Relaxed structures from a DFT study of a free-standing 1.11 nm thick (110) film of Pt (Fm-3m); 8 atomic layers

They can include metastable forms, forms that only their symmetry keeps from distorting, and reference structures, such as a clean host or a free molecule. Many lattices were held, and may come from another functional.

A film (8 Pt atoms), relaxed in PBEsol:
8
Lattice="2.7698 0 0 0 3.9171 0 0 0 24.7" pbc="T T F"
Pt 1.385 1.959 7.638
Pt 0 0 8.809
Pt 1.385 1.959 10.301
Pt 0 0 11.658
Pt 1.385 1.959 13.042
Pt 0 0 14.399
Pt 1.385 1.959 15.891
Pt 0 0 17.062
